Relaxed structures: amorphous SiO2/HfO2 with an oxide layer of 75% Rb and 25% Sn

Each slab has the added oxide between SiO2 below and HfO2 above. Learned potentials melted, quenched and relaxed it. DFT then relaxed only its middle, for up to 12 steps.

A slab (Hf24O103Rb6Si24Sn2), relaxed in r2SCAN:
159
Lattice="10.5 0 0 0 10.5 0 0 0 30" pbc="T T F"
O 5.563 3.87 5.483
O 8.309 4.967 5.498
O 2.836 3.386 5.718
O 0.028 6.51 5.757
O 0.514 9.245 5.873
O 0.252 3.848 5.981
O 1.137 1.319 6.175
Si 7.028 4.199 6.185
Si 9.777 5.136 6.219
O 6.629 0.207 6.378
O 9.182 0.542 6.397
O 7.637 2.713 6.394
Si 4.324 3.213 6.36
O 4.456 1.588 6.488
Si 1.472 2.885 6.454
O 4.326 9.26 6.537
Si 0.607 7.782 6.587
Si 0.201 0.11 6.708
Si 5.103 0.162 6.93
Si 7.81 1.194 6.893
O 2.194 7.564 6.905
O 6.644 5.121 7.48
Si 3.623 8.075 7.476
O 4.559 6.758 7.689
O 4.365 4.037 7.782
O 9.522 5.233 7.807
O 10.154 7.907 7.91
O 1.792 2.909 8.046
Si 5.218 5.362 8.248
O 0.399 10.289 8.33
O 5.194 0.178 8.537
O 7.838 1.337 8.495
O 3.38 8.829 8.901
Si 10.381 8.952 9.143
Si 9.31 4.763 9.322
Si 1.582 3.79 9.362
O 2.18 5.348 9.433
O 8.004 3.851 9.521
Si 4.79 9.433 9.501
O 0.019 3.764 9.645
O 6.042 8.351 9.569
O 5.386 5.364 9.825
Si 7.836 2.238 9.853
O 9.127 9.339 10.084
O 0.829 8.08 10.163
O 9.454 6.059 10.304
O 6.435 2.111 10.655
O 9.074 1.781 10.779
O 2.239 3.485 10.857
Si 2.384 5.141 11.082
Si 0.058 6.968 11.102
Si 6.024 8.398 11.224
O 4.736 9.499 11.156
Si 5.335 5.454 11.436
Si 8.882 9.212 11.712
O 3.748 5.45 11.833
O 1.177 5.992 11.783
O 5.81 6.944 11.873
O 7.299 9.039 11.913
Rb 2.669 1.064 12.137
O 6.204 4.306 12.129
Si 6.247 2.598 12.243
O 9.714 7.86 12.175
Si 9.196 1.653 12.428
O 9.364 10.48 12.546
O 7.725 2.258 12.899
O 4.967 2.089 12.973
O 10.435 2.252 13.184
Rb 8.454 5.028 14.015
Rb 0.275 10.17 14.955
O 7.912 9.676 15.114
O 6.918 6.764 15.31
Rb 0.888 3.192 15.777
O 10.036 7.441 15.75
O 7.608 1.921 15.866
Rb 4.583 1.959 15.95
Rb 4.432 7.159 16.083
Sn 8.119 7.917 16.179
Si 7.695 0.308 16.278
O 8.951 4.226 16.661
O 2.188 8.859 16.744
O 2.14 5.568 16.817
Si 7.677 3.248 16.857
O 6.223 3.952 16.912
Sn 1.044 7.219 17.003
O 6.268 10.426 16.968
O 9.095 0.143 17.08
O 8.07 8.217 18.163
O 7.967 2.805 18.404
O 3.981 0.658 18.547
O 0.679 3.429 18.519
O 3.946 3.412 18.499
O 0.375 6.006 18.601
O 0.504 8.511 18.551
O 4.168 8.622 18.584
O 0.725 0.565 18.665
O 4.184 5.925 18.664
Hf 5.717 4.587 18.839
O 7.581 5.56 18.767
Hf 2.374 9.729 18.759
Hf 9.393 4.479 18.884
Hf 2.362 4.66 18.855
Hf 9.445 9.888 18.948
Hf 5.693 9.97 18.892
O 7.585 0.195 19.19
Hf 0.677 1.995 20.143
Hf 4.015 2.005 20.128
O 5.915 3.086 20.149
Hf 7.661 7.127 20.107
Hf 7.648 1.882 20.228
Hf 4.189 7.279 20.16
O 6.035 8.356 20.169
Hf 0.522 7.258 20.255
O 2.33 8.369 20.272
O 9.373 3.135 20.392
O 2.344 3.182 20.409
O 9.295 8.383 20.433
O 2.303 5.861 20.528
O 2.397 0.612 20.596
O 5.655 0.63 20.614
O 9.503 0.639 20.628
O 9.394 5.816 20.616
O 5.837 5.864 20.627
O 0.604 1.76 22.279
O 4.109 1.757 22.278
O 7.607 1.761 22.279
O 0.613 7.01 22.292
O 4.112 7.009 22.292
O 7.614 7.014 22.298
O 0.608 4.483 22.483
O 4.111 4.482 22.481
O 7.61 4.487 22.487
O 0.612 9.73 22.476
O 4.11 9.728 22.477
O 7.611 9.733 22.484
Hf 2.361 0.346 22.758
Hf 5.859 0.346 22.762
Hf 9.362 0.348 22.76
Hf 2.36 5.598 22.772
Hf 5.86 5.601 22.777
Hf 9.361 5.601 22.78
Hf 0.607 3.008 23.867
Hf 4.108 3.008 23.865
Hf 7.607 3.008 23.868
Hf 0.614 8.264 23.874
Hf 4.111 8.262 23.875
Hf 7.613 8.265 23.881
O 2.358 1.715 24.23
O 5.857 1.714 24.235
O 9.355 1.713 24.235
O 2.364 6.967 24.247
O 2.358 4.156 24.296
O 5.857 4.155 24.3
O 9.358 4.155 24.301
O 5.861 6.967 24.252
O 9.368 6.968 24.255
O 2.362 9.412 24.295
O 5.859 9.41 24.296
O 9.365 9.411 24.294

A slab (Hf24O103Rb6Si24Sn2), relaxed in r2SCAN:
159
Lattice="10.5 0 0 0 10.5 0 0 0 29" pbc="T T F"
O 8.124 0.929 5.063
O 7.974 6.078 5.207
O 0.269 1.223 5.335
O 9.106 3.44 5.263
O 7.489 8.835 5.28
O 5.513 0.102 5.376
Si 9.298 1.867 5.701
Si 7.098 10.354 5.724
O 2.879 0.58 5.875
O 4.642 2.486 5.968
Si 8.251 4.642 5.985
O 5.643 7.14 6
Si 7.268 7.373 5.96
O 1.047 9.253 6.139
O 6.774 4.021 6.185
O 4.247 4.987 6.222
Si 1.318 0.357 6.255
Si 4.408 0.924 6.259
O 2.831 7.26 6.319
Si 4.265 6.544 6.642
Si 5.257 3.793 6.654
Si 1.547 7.996 7.046
O 7.22 0.104 7.336
O 9.171 1.807 7.321
O 0.276 7.023 7.328
O 9.016 5.047 7.374
O 8.074 7.434 7.394
O 4.71 0.629 7.849
O 1.049 0.831 7.792
Si 9.333 6.546 7.948
O 5.75 8.758 8.153
O 5.366 3.629 8.267
O 4.401 6.579 8.264
Si 6.03 10.327 8.39
Si 10.263 1.562 8.473
O 2.059 8.61 8.453
O 2.837 3.448 8.826
O 0.173 3.074 8.958
Si 5.171 7.656 9.152
Si 4.311 3.41 9.488
O 9.42 6.527 9.553
Si 1.502 3.55 9.721
O 9.786 0.688 9.752
O 6.374 0.077 9.925
Si 2.622 8.899 9.933
O 6.312 6.94 10.011
O 4.161 8.439 10.136
O 1.38 5.101 10.185
O 4.27 2.02 10.343
O 2.553 10.423 10.482
O 4.518 4.608 10.573
O 1.839 7.799 10.839
O 1.738 2.499 10.925
O 9.522 8.772 10.867
Si 9.412 7.189 11.04
Si 2.944 1.405 11.141
Si 9.666 10.398 11.229
Si 1.585 6.261 11.292
Si 6.638 10.306 11.519
Si 6.546 7.156 11.604
O 8.159 0.297 11.772
O 8.079 6.682 11.813
O 6.486 8.725 11.936
Rb 8.348 3.679 12.049
O 0.096 6.463 11.952
Si 4.304 5.094 12.116
O 0.23 0.175 12.335
O 2.805 5.813 12.267
O 5.397 6.303 12.372
O 5.631 0.541 12.474
O 3.19 1.376 12.714
O 4.439 3.921 13.171
Rb 2.374 9.285 13.345
Sn 4.908 1.997 13.664
O 6.81 2.386 14.06
O 7.653 5.392 14.254
Rb 7.676 10.47 15.006
O 4.125 1.024 15.197
Rb 0.902 1.5 15.279
Sn 7.325 3.88 15.368
Rb 9.932 6.215 15.461
Rb 5.036 6.492 15.492
O 9.143 3.411 16.015
O 5.394 9.264 16.01
O 5.541 3.862 16.139
O 2.614 9.528 16.095
Si 4.097 10.227 16.164
O 0.327 7.78 17.747
O 4.233 0.072 17.768
O 0.582 2.519 17.847
O 7.516 5.047 17.79
O 7.522 7.798 17.776
O 3.812 2.631 17.95
O 7.346 2.552 17.889
O 0.472 5.021 17.866
O 3.804 5.15 17.944
O 0.304 10.279 17.854
O 7.536 10.29 17.906
O 3.92 7.984 17.968
Hf 9.201 3.65 18.079
Hf 2.033 8.935 18.088
Hf 5.597 3.726 18.16
Hf 5.801 8.98 18.173
Hf 2.17 3.758 18.396
Hf 9.167 8.974 18.361
Hf 0.448 1.135 19.39
Hf 3.93 1.208 19.45
Hf 7.401 1.172 19.4
Hf 0.389 6.346 19.398
Hf 7.453 6.316 19.356
Hf 3.926 6.487 19.415
O 9.204 2.216 19.553
O 2.087 7.496 19.572
O 5.755 7.493 19.58
O 5.644 2.263 19.685
O 9.178 7.501 19.722
O 2.224 10.226 19.695
O 2.162 2.282 19.817
O 5.708 5.004 19.816
O 9.188 4.955 19.818
O 5.689 10.216 19.837
O 2.131 5.014 19.937
O 9.199 10.229 19.917
O 0.432 0.869 21.534
O 3.931 0.876 21.531
O 7.432 0.876 21.533
O 0.435 6.119 21.538
O 3.932 6.128 21.536
O 7.431 6.129 21.538
O 0.434 3.593 21.729
O 3.933 3.601 21.732
O 7.436 3.602 21.726
O 0.432 8.843 21.719
O 3.933 8.85 21.733
O 7.431 8.85 21.732
Hf 2.182 4.715 22.021
Hf 5.684 4.719 22.017
Hf 9.186 4.717 22.02
Hf 2.181 9.963 22.012
Hf 5.682 9.967 22.018
Hf 9.183 9.966 22.014
Hf 0.432 2.126 23.119
Hf 3.931 2.128 23.117
Hf 7.433 2.132 23.115
Hf 0.432 7.38 23.118
Hf 3.932 7.378 23.122
Hf 7.432 7.382 23.123
O 2.181 0.833 23.485
O 5.679 0.838 23.488
O 9.181 0.836 23.486
O 2.18 3.275 23.549
O 5.685 3.279 23.541
O 9.183 3.278 23.546
O 2.185 6.086 23.492
O 5.68 6.088 23.491
O 9.183 6.088 23.491
O 2.177 8.528 23.544
O 9.186 8.53 23.542
O 5.683 8.53 23.55

A slab (Hf24O103Rb6Si24Sn2), relaxed in r2SCAN:
159
Lattice="10.5 0 0 0 10.5 0 0 0 29" pbc="T T F"
O 4.651 5.591 5.137
O 7.371 4.934 5.165
O 1.428 1.684 5.412
O 9.384 2.866 5.407
O 2.756 3.813 5.373
O 6.246 7.569 5.351
O 9.777 0.232 5.676
Si 6.162 5.963 5.654
O 4.251 1.66 5.839
Si 10.389 1.69 5.98
O 6.855 2.518 6.017
Si 8.045 3.649 5.993
Si 3.29 5.213 5.956
O 2.093 6.323 5.968
O 6.211 10.37 5.978
Si 2.782 2.344 6.061
O 8.3 8.687 6.125
O 0.492 8.458 6.315
Si 6.706 8.83 6.298
Si 5.757 1.38 6.452
Si 9.676 9.382 6.56
Si 1.117 7.121 7.006
O 6.214 5.723 7.259
O 8.59 4.231 7.433
O 3.717 4.89 7.486
O 10.267 6.33 7.492
O 10.495 1.789 7.612
O 2.528 2.356 7.68
O 6.161 8.542 7.794
O 5.701 1.542 8.065
O 9.468 9.701 8.131
O 0.676 4.146 8.297
Si 9.78 4.975 8.259
Si 5.046 5.304 8.291
O 2.06 7.514 8.278
Si 1.121 2.605 8.454
O 5.541 4.026 9.158
O 4.792 6.614 9.178
Si 5.821 7.893 9.245
Si 5.435 2.412 9.381
Si 9.816 9.78 9.721
O 9.33 5.209 9.766
Si 1.798 8.068 9.828
O 0.899 9.428 9.787
O 5.105 9.117 9.95
O 1.129 2.303 10.023
O 4.016 2.136 10.116
O 7.043 7.216 10.115
O 6.602 1.987 10.412
O 9.384 0.621 10.525
O 0.901 6.859 10.509
O 9.053 8.636 10.551
O 2.996 8.341 10.838
Si 10.3 5.788 10.949
Si 8.095 7.626 11.313
Si 4.399 9.334 11.42
Si 0.968 2.93 11.512
O 0.655 4.54 11.553
O 3.397 0.162 11.742
Si 3.701 1.75 11.674
Si 6.372 1.238 11.86
Rb 7.05 4.453 11.936
O 9.119 6.427 11.861
O 5.865 10.252 11.869
Si 9.319 0.92 12.176
O 2.435 2.647 12.19
O 10.239 2.297 12.302
O 5.09 2.122 12.494
O 7.791 1.502 12.582
O 7.263 7.982 12.612
O 4.628 8.279 12.672
Rb 2.869 5.842 12.826
O 9.792 10.307 13.138
Rb 1.629 9.166 13.38
Si 5.922 7.734 13.528
O 5.732 6.114 13.684
O 0.757 6.967 14.741
O 6.156 8.424 14.949
O 3.929 3.831 15.243
O 3.651 6.834 15.256
Sn 5.014 5.479 15.513
Rb 6.48 1.799 15.728
Rb 9.456 5.278 15.874
Rb 10.22 0.022 15.982
O 6.704 4.721 16.139
Sn 1.971 7.251 16.181
O 2.313 9.249 16.327
Hf 6.509 8.492 16.928
Hf 3.094 3.258 16.991
O 1.926 4.945 17.078
O 7.689 10.045 17.058
O 1.743 1.758 17.256
O 7.884 7.108 17.352
O 4.322 1.448 17.559
O 5.206 6.642 17.574
O 4.783 9.166 17.764
O 4.789 3.896 17.917
Hf 3.075 10.276 17.88
O 8.274 1.888 18.023
O 1.178 7.169 18.019
Hf 6.458 5.023 18.178
O 8.43 4.959 18.623
O 1.125 10.262 18.689
Hf 1.482 5.192 19.031
Hf 8.046 10.496 18.97
O 2.673 3.432 19.137
O 0.116 3.605 19.216
O 6.802 8.681 19.183
Hf 1.224 1.828 19.267
Hf 4.868 2.334 19.348
Hf 8.359 7.138 19.288
Hf 4.728 7.717 19.32
O 9.448 8.901 19.261
O 3.013 8.806 19.447
Hf 8.608 3.096 19.487
Hf 0.972 8.444 19.547
O 6.555 3.514 19.6
O 6.416 0.909 19.84
O 3.118 1.039 19.849
O 3.074 6.202 19.845
O 9.795 1.151 19.906
O 6.434 6.307 19.858
O 10.269 6.408 19.896
O 1.273 2.3 21.497
O 4.767 2.298 21.491
O 8.276 2.301 21.489
O 1.273 7.548 21.494
O 4.77 7.549 21.493
O 8.274 7.552 21.491
O 1.271 5.026 21.687
O 4.768 5.028 21.682
O 8.27 5.03 21.684
O 1.273 10.275 21.685
O 4.769 10.277 21.689
O 8.273 10.281 21.685
Hf 3.021 0.896 21.982
Hf 6.521 0.895 21.976
Hf 10.024 0.897 21.978
Hf 3.019 6.147 21.978
Hf 6.52 6.146 21.977
Hf 10.02 6.146 21.977
Hf 1.27 3.562 23.079
Hf 4.769 3.561 23.072
Hf 8.27 3.56 23.072
Hf 1.271 8.811 23.076
Hf 4.771 8.81 23.077
Hf 8.272 8.813 23.073
O 6.522 2.271 23.442
O 10.021 2.272 23.448
O 3.02 7.521 23.449
O 6.522 7.522 23.445
O 10.021 7.523 23.445
O 3.022 2.273 23.451
O 3.021 4.714 23.505
O 6.518 4.711 23.498
O 10.018 4.713 23.502
O 3.019 9.963 23.509
O 6.521 9.963 23.502
O 10.021 9.964 23.503

A slab (Hf24O103Rb6Si24Sn2), relaxed in r2SCAN:
159
Lattice="10.5 0 0 0 10.5 0 0 0 30" pbc="T T F"
O 0.847 8.879 5.49
O 0.932 1.259 5.706
O 0.265 6.257 5.817
O 2.784 7.264 5.832
Si 1.23 7.497 6.26
Si 0.783 10.255 6.341
O 1.045 3.868 6.411
O 5.348 8.243 6.442
O 8.918 4.305 6.479
O 4.71 5.647 6.57
Si 10.377 4.962 6.724
Si 4.135 7.156 6.689
Si 1.398 2.364 6.835
O 9.794 10.191 6.937
O 8.168 1.87 7.061
O 2.973 2.084 7.136
O 4.761 0.127 7.226
O 6.418 3.913 7.257
Si 7.937 3.423 7.434
O 7.31 9.97 7.442
O 2.071 10.156 7.359
Si 5.804 9.42 7.51
Si 8.584 0.428 7.684
Si 3.33 0.616 7.766
Si 5.347 4.935 7.886
O 1.03 7.616 7.89
O 0.608 2.029 8.216
O 3.703 7.353 8.248
O 10.328 5.417 8.286
O 4.253 4.157 8.795
O 5.888 6.121 8.908
O 8.192 3.64 9.007
O 5.713 8.797 9.014
Si 0.256 6.779 9.055
O 9.165 0.664 9.206
Si 4.938 7.411 9.305
O 3.46 0.611 9.373
Si 0.062 1.409 9.602
O 9.349 7.337 9.751
O 1.233 6.786 10.327
Si 8.874 3.548 10.44
Si 3.978 4.055 10.392
O 1.209 0.68 10.489
O 10.161 2.602 10.566
Si 2.774 1.16 10.729
O 3.112 2.737 10.697
O 4.495 7.573 10.803
O 9.513 4.944 10.887
O 3.083 5.245 10.923
O 5.399 4.243 11.155
Si 8.483 7.396 11.194
O 7.18 6.311 11.313
Rb 6.276 0.214 11.511
O 7.815 2.991 11.522
Si 2.009 6.192 11.6
O 8.107 8.846 11.618
O 3.365 0.589 12.092
Si 6.11 5.374 12.107
Si 9.962 5.295 12.403
Si 4.289 7.634 12.424
O 9.421 6.816 12.51
O 2.658 7.347 12.525
O 1.057 5.307 12.578
O 4.997 6.217 12.92
Si 7.879 3.355 13.122
Rb 0.038 9.651 13.106
O 4.887 8.825 13.206
O 6.806 4.563 13.337
O 9.322 4.152 13.362
Si 3.51 0.811 13.765
O 7.652 2.079 13.983
O 5.098 0.93 14.13
O 2.769 2.155 14.306
Rb 7.256 8.004 14.419
O 2.518 10.242 14.475
O 8.381 10.317 15.246
Sn 6.656 0.998 15.416
Rb 4.11 4.136 15.622
O 10.182 1.615 15.726
Hf 1.69 1.176 15.876
Rb 3.892 8.503 15.942
Rb 9.392 4.11 16.108
Si 9.455 0.308 16.375
O 6.635 2.641 16.55
O 0.312 9.896 16.566
O 6.105 9.984 16.561
O 1.866 2.966 16.734
O 2.711 0.286 17.343
O 8.588 0.503 17.78
O 7.846 4.796 18.331
O 2.609 8.012 18.349
O 7.865 8.019 18.317
O 0.09 4.756 18.428
O 5.334 4.75 18.357
O 5.362 8.051 18.427
Hf 6.563 3.073 18.512
O 2.618 4.853 18.463
O 0.108 7.997 18.483
Hf 1.382 9.748 18.47
Hf 6.667 9.754 18.481
O 0.523 1.238 18.603
O 5.717 1.165 18.641
Sn 1.392 3.115 18.628
Hf 6.695 6.421 18.872
Hf 1.427 6.431 18.96
O 8.204 2.72 19.691
Hf 9.413 1.058 19.841
O 3.002 2.708 19.764
Hf 9.229 4.627 19.926
Hf 4.024 4.673 19.931
Hf 3.987 8.193 19.923
Hf 9.226 8.176 19.922
O 2.913 10.014 19.93
Hf 4.212 1.081 19.965
O 8.121 9.956 20.031
O 8.102 6.399 20.292
O 0.16 9.832 20.324
O 0.159 3.014 20.39
O 5.421 3.023 20.372
O 5.381 6.366 20.412
O 2.872 6.455 20.367
O 5.416 9.798 20.359
O 0.099 6.348 20.462
O 9.497 1.15 22.044
O 4.25 1.152 22.047
O 4.245 4.644 22.05
O 9.497 8.14 22.049
O 9.494 4.644 22.051
O 4.248 8.143 22.051
O 1.523 1.146 22.244
O 6.774 1.145 22.239
O 6.771 4.644 22.247
O 1.522 8.143 22.247
O 6.772 8.144 22.244
O 1.52 4.645 22.253
Hf 0.407 2.894 22.537
Hf 5.657 2.894 22.532
Hf 0.408 6.394 22.54
Hf 5.657 6.392 22.534
Hf 0.411 9.895 22.531
Hf 5.66 9.895 22.533
Hf 2.995 1.145 23.631
Hf 8.245 1.145 23.628
Hf 2.994 4.643 23.636
Hf 8.242 4.643 23.634
Hf 2.993 8.143 23.635
Hf 8.243 8.143 23.632
O 4.286 2.894 24.006
O 9.536 2.893 24.008
O 4.285 6.394 24.005
O 9.535 6.394 24.01
O 4.288 9.897 24.003
O 9.536 9.897 23.998
O 1.845 2.893 24.063
O 7.095 2.893 24.057
O 1.845 6.396 24.067
O 7.095 6.395 24.06
O 1.847 9.895 24.058
O 7.097 9.896 24.057
